Relaxed structures: I41/a CaWO4(001) on Fm-3m SrTe(100)

4 cells of CaWO4(001) on 5 of SrTe(100), with [010] along [01-3]; the film is strained by +1.1% and +1.1% in the plane and −0.9% along its normal. The learned potential PET-MAD placed the film on the substrate, for up to three pairs of terminations. DFT then relaxed up to 6 Å on each side of the interface, with the rest of the substrate held and the rest of the film rigid, and the same atoms of each slab alone.

The interface (28 Ca, 112 O, 30 Sr, 30 Te and 28 W atoms), relaxed in r2SCAN+rVV10:
228
Lattice="4.723 9.446 0 -9.446 4.723 0 0 0 51.2" pbc="T T F"
Te -9.442 4.727 6.592
Te -4.719 4.727 6.592
Te 0.004 4.727 6.592
Te -4.719 9.45 6.592
Te 0.004 9.45 6.592
Sr -2.355 2.364 6.718
Sr -7.078 7.087 6.718
Sr -2.355 7.087 6.718
Sr 2.368 7.087 6.718
Sr -2.355 11.81 6.718
Sr -9.439 4.728 9.933
Sr -4.716 4.728 9.933
Sr 0.007 4.728 9.933
Sr -4.716 9.45 9.933
Sr 0.007 9.45 9.933
Te -2.358 2.365 9.976
Te -7.081 7.089 9.976
Te -2.358 7.089 9.976
Te 2.365 7.089 9.976
Te -2.358 11.812 9.976
Te 0 0 13.283
Sr -2.361 2.361 13.283
Te -4.723 4.723 13.283
Te 0 4.723 13.283
Sr -7.085 7.085 13.283
Sr -2.361 7.085 13.283
Sr 2.361 7.085 13.283
Te -4.723 9.446 13.283
Te 0 9.446 13.283
Sr -2.362 11.808 13.283
Sr 0 0 16.623
Te -2.361 2.361 16.623
Sr -4.723 4.723 16.623
Sr 0 4.723 16.623
Te -7.085 7.085 16.623
Te -2.361 7.085 16.623
Te 2.361 7.085 16.623
Sr -4.723 9.446 16.623
Sr 0 9.446 16.623
Te -2.362 11.808 16.623
Te -9.411 4.743 19.907
Sr 2.398 7.078 19.906
Sr -2.347 2.371 19.975
Te -4.751 4.716 19.952
Te 0.013 4.728 19.967
Sr -7.088 7.101 19.992
Sr -2.367 7.066 20.008
Te -4.725 9.401 19.98
Te 0.027 9.43 19.958
Sr -2.359 11.757 19.954
Te 2.477 7.119 23.134
Sr -9.334 4.683 23.18
Te -2.321 11.646 23.25
Te -2.27 2.511 23.329
Sr -4.816 4.654 23.25
Sr 0.025 4.901 23.299
Sr 0.156 9.466 23.272
Te -2.461 6.987 23.382
Sr -4.73 9.367 23.374
Te -7.183 7.115 23.612
O -0.62 0.404 25.441
O 1.114 10.044 25.7
O -4.831 4.329 25.789
O -0.341 5.761 25.832
O -5.231 8.729 25.909
O -7.683 3.936 25.964
O -2.49 9.152 26.005
O 2.316 6.631 26.201
W -1.992 1.131 26.309
Ca -2.652 5.09 26.648
O -1.846 2.83 26.882
W -6.222 4.093 26.892
Ca -7.231 7.618 26.889
Ca -5.094 12.464 26.858
W -3.869 8.829 27.038
W 0.842 6.285 27.05
Ca -0.608 9.905 27.084
O -3.647 7.149 27.744
O 3.004 9.494 27.731
O -6.388 5.643 27.813
O -1.372 11.99 27.83
O 0.332 7.832 27.894
O -4.142 10.419 27.899
O 1.159 4.744 27.969
O 0.626 2.006 28.623
O -4.02 4.272 28.563
O -1.358 5.89 28.606
O -5.903 8.448 28.659
O -1.942 9.023 28.72
O 0.884 10.766 28.693
O -3.78 13.248 28.661
O 2.93 6.737 28.766
W -1.554 7.449 29.532
W -3.946 2.828 29.622
Ca -5.031 6.366 29.607
Ca 1.943 8.75 29.64
W -6.256 9.93 29.65
Ca -0.32 3.975 29.66
W -8.648 5.278 29.65
Ca -2.77 11.158 29.664
O -2.387 2.976 30.503
O 1.718 4.971 30.645
O -7.133 5.398 30.608
O -2.995 7.289 30.574
O -0.115 7.683 30.563
O 4.007 9.792 30.589
O -0.71 12.158 30.619
O -4.79 10.12 30.655
O 0.499 2.644 31.449
O -4.224 5.005 31.449
O -1.237 5.379 31.449
O 2.861 7.367 31.449
O -5.96 7.741 31.449
O -1.862 9.729 31.449
O 1.125 10.102 31.449
O -3.598 12.464 31.449
Ca -1.548 1.649 32.426
Ca -6.271 4.011 32.426
W -2.73 5.191 32.427
Ca 0.813 6.372 32.426
W -7.453 7.552 32.427
Ca -3.91 8.733 32.426
W -0.368 9.914 32.427
W -5.091 12.275 32.427
O -2.541 3.696 33.403
O 1.809 4.324 33.402
O -7.264 6.058 33.403
O -2.914 6.686 33.402
O -0.179 8.419 33.403
O 4.17 9.047 33.402
O -4.902 10.781 33.403
O -0.553 11.409 33.402
O -0.179 2.516 34.238
O -4.902 4.878 34.238
O -0.552 5.506 34.239
O 2.183 7.239 34.238
O -5.275 7.867 34.239
O -2.54 9.601 34.238
O 1.81 10.229 34.239
O -2.913 12.59 34.239
Ca -3.91 2.83 35.215
W -0.368 4.01 35.215
Ca -8.633 5.191 35.215
W -5.091 6.372 35.215
Ca -1.548 7.553 35.215
W 1.993 8.733 35.215
Ca -6.271 9.914 35.215
W -2.73 11.095 35.215
O -1.864 3.825 36.191
O 1.125 4.197 36.192
O -6.587 6.187 36.191
O -3.598 6.558 36.192
O 0.498 8.548 36.191
O 3.486 8.92 36.192
O -4.225 10.91 36.191
O -1.237 11.281 36.192
O -0.056 1.837 37.027
O -4.779 4.199 37.027
O -0.681 6.186 37.026
O 2.306 6.56 37.027
O -5.404 8.548 37.026
O -2.417 8.922 37.027
O 1.68 10.909 37.026
O -3.043 13.271 37.026
W -1.549 1.649 38.005
W -6.272 4.01 38.005
Ca -2.729 5.191 38.004
W 0.813 6.372 38.005
Ca -7.452 7.553 38.004
W -3.91 8.733 38.005
Ca -0.368 9.914 38.004
Ca -5.091 12.276 38.004
O -1.733 3.144 38.98
O 1.002 4.877 38.981
O -6.456 5.505 38.98
O -3.721 7.238 38.981
O 0.628 7.867 38.98
O 3.363 9.6 38.981
O -4.095 10.228 38.98
O -1.36 11.961 38.981
O 0.642 1.961 39.841
O -4.08 4.322 39.841
O -1.375 6.061 39.841
O 3.004 6.684 39.841
O -6.098 8.422 39.841
O -1.719 9.045 39.841
O 0.986 10.784 39.841
O -3.737 13.145 39.841
W -3.913 2.829 40.811
Ca -0.37 4.01 40.833
W -8.636 5.191 40.811
Ca -5.093 6.372 40.833
W -1.552 7.552 40.811
Ca 1.991 8.733 40.833
W -6.275 9.914 40.811
Ca -2.732 11.095 40.833
O -2.406 3.036 41.76
O 1.665 4.984 41.762
O -7.129 5.398 41.76
O -3.058 7.345 41.762
O -0.045 7.759 41.76
O 4.027 9.707 41.762
O -4.768 10.121 41.76
O -0.697 12.068 41.762
O 0.417 2.598 42.664
O -4.306 4.96 42.664
O -1.16 5.424 42.669
O 2.779 7.321 42.664
O -5.883 7.785 42.669
O -1.944 9.683 42.664
O 1.201 10.147 42.669
O -3.522 12.508 42.669
Ca -1.554 1.648 43.524
Ca -6.277 4.01 43.524
Ca 0.808 6.371 43.524
Ca -3.915 8.733 43.524
W -2.735 5.192 43.558
W -7.458 7.554 43.558
W -0.373 9.915 43.558
W -5.096 12.277 43.558
O -2.46 3.753 44.538
O 1.711 4.266 44.541
O -7.183 6.115 44.538
O -3.012 6.628 44.541
O -0.098 8.476 44.538
O 4.072 8.989 44.541
O -4.821 10.838 44.538
O -0.651 11.351 44.541

The strained slab of I41/a CaWO4(001) alone (28 Ca, 112 O and 28 W atoms), relaxed in r2SCAN+rVV10:
168
Lattice="4.723 9.446 0 -9.446 4.723 0 0 0 32" pbc="T T F"
O -0.102 1.917 6.691
O -4.825 4.28 6.691
O -0.582 6.091 6.692
O 2.26 6.642 6.691
O -5.306 8.452 6.692
O -2.464 9.003 6.691
O 1.778 10.813 6.692
O -2.944 13.175 6.692
W -1.523 1.641 7.692
W -6.245 4.002 7.692
Ca -2.701 5.183 7.707
W 0.84 6.364 7.692
Ca -7.425 7.544 7.707
W -3.884 8.725 7.692
Ca -0.34 9.906 7.707
Ca -5.063 12.267 7.707
O -1.765 3.215 8.584
O 1.084 4.788 8.579
O -6.488 5.576 8.585
O -3.64 7.149 8.579
O 0.597 7.938 8.585
O 3.445 9.511 8.58
O -4.127 10.299 8.585
O -1.278 11.872 8.58
O 0.62 1.968 9.453
O -4.103 4.329 9.453
O -1.296 6.036 9.453
O 2.981 6.691 9.453
O -6.019 8.397 9.453
O -1.742 9.052 9.453
O 1.066 10.759 9.453
O -3.658 13.12 9.453
W -3.877 2.822 10.405
Ca -0.336 4.002 10.402
W -8.6 5.183 10.405
Ca -5.059 6.363 10.402
W -1.516 7.545 10.405
Ca 2.025 8.724 10.403
W -6.239 9.906 10.405
Ca -2.698 11.086 10.402
O -2.392 3.002 11.385
O 1.722 5.002 11.384
O -7.115 5.364 11.385
O -3.001 7.363 11.384
O -0.03 7.725 11.385
O 4.084 9.725 11.384
O -4.753 10.086 11.385
O -0.639 12.086 11.384
O 0.534 2.634 12.234
O -4.189 4.995 12.234
O -1.202 5.369 12.235
O 2.896 7.357 12.234
O -5.925 7.731 12.235
O -1.827 9.718 12.234
O 1.16 10.092 12.235
O -3.564 12.454 12.235
Ca -1.514 1.639 13.211
Ca -6.237 4 13.211
W -2.695 5.181 13.212
Ca 0.848 6.362 13.211
W -7.418 7.542 13.212
Ca -3.875 8.723 13.211
W -0.334 9.904 13.212
W -5.057 12.265 13.212
O -2.506 3.686 14.188
O 1.844 4.314 14.187
O -7.229 6.048 14.188
O -2.879 6.676 14.187
O -0.145 8.409 14.188
O 4.205 9.037 14.187
O -4.868 10.771 14.188
O -0.518 11.399 14.187
O -0.144 2.506 15.023
O -4.867 4.867 15.023
O -0.517 5.495 15.025
O 2.217 7.229 15.023
O -5.24 7.857 15.025
O -2.506 9.59 15.023
O 1.844 10.218 15.025
O -2.879 12.58 15.025
Ca -3.875 2.819 16
W -0.334 4 16
Ca -8.598 5.181 16
W -5.057 6.361 16
Ca -1.514 7.542 16
W 2.028 8.723 16
Ca -6.237 9.904 16
W -2.695 11.084 16
O -1.829 3.815 16.976
O 1.16 4.187 16.977
O -6.552 6.176 16.976
O -3.563 6.548 16.977
O 0.533 8.538 16.976
O 3.521 8.91 16.977
O -4.19 10.9 16.976
O -1.202 11.271 16.977
O -0.021 1.827 17.812
O -4.744 4.188 17.812
O -0.647 6.176 17.812
O 2.34 6.55 17.812
O -5.37 8.538 17.812
O -2.383 8.911 17.812
O 1.715 10.899 17.812
O -3.008 13.261 17.812
W -1.514 1.639 18.79
W -6.237 4 18.79
Ca -2.695 5.181 18.789
W 0.847 6.362 18.79
Ca -7.418 7.543 18.789
W -3.876 8.723 18.79
Ca -0.333 9.904 18.789
Ca -5.056 12.265 18.789
O -1.699 3.134 19.765
O 1.036 4.867 19.766
O -6.422 5.495 19.765
O -3.687 7.228 19.766
O 0.663 7.857 19.765
O 3.398 9.59 19.766
O -4.06 10.218 19.765
O -1.325 11.951 19.766
O 0.677 1.951 20.626
O -4.046 4.312 20.626
O -1.34 6.051 20.626
O 3.039 6.674 20.626
O -6.064 8.412 20.626
O -1.684 9.035 20.626
O 1.021 10.774 20.626
O -3.702 13.135 20.626
W -3.878 2.819 21.596
Ca -0.335 4 21.618
W -8.601 5.18 21.596
Ca -5.058 6.361 21.618
W -1.517 7.542 21.596
Ca 2.026 8.723 21.618
W -6.24 9.903 21.596
Ca -2.697 11.084 21.618
O -2.372 3.026 22.545
O 1.7 4.974 22.547
O -7.095 5.388 22.545
O -3.023 7.335 22.547
O -0.01 7.749 22.545
O 4.061 9.697 22.547
O -4.733 10.111 22.545
O -0.662 12.058 22.547
O 0.452 2.588 23.449
O -4.271 4.949 23.449
O 2.813 7.311 23.449
O -1.91 9.672 23.449
O -1.126 5.413 23.454
O -5.848 7.775 23.454
O 1.236 10.136 23.454
O -3.487 12.498 23.454
Ca -1.519 1.638 24.309
Ca -6.242 3.999 24.309
W -2.7 5.182 24.343
Ca 0.843 6.361 24.309
W -7.423 7.543 24.343
Ca -3.88 8.722 24.309
W -0.339 9.905 24.343
W -5.062 12.266 24.343
O -2.425 3.743 25.323
O 1.745 4.256 25.326
O -7.148 6.105 25.323
O -2.978 6.618 25.326
O -0.063 8.466 25.323
O 4.107 8.979 25.326
O -4.787 10.828 25.323
O -0.616 11.341 25.326
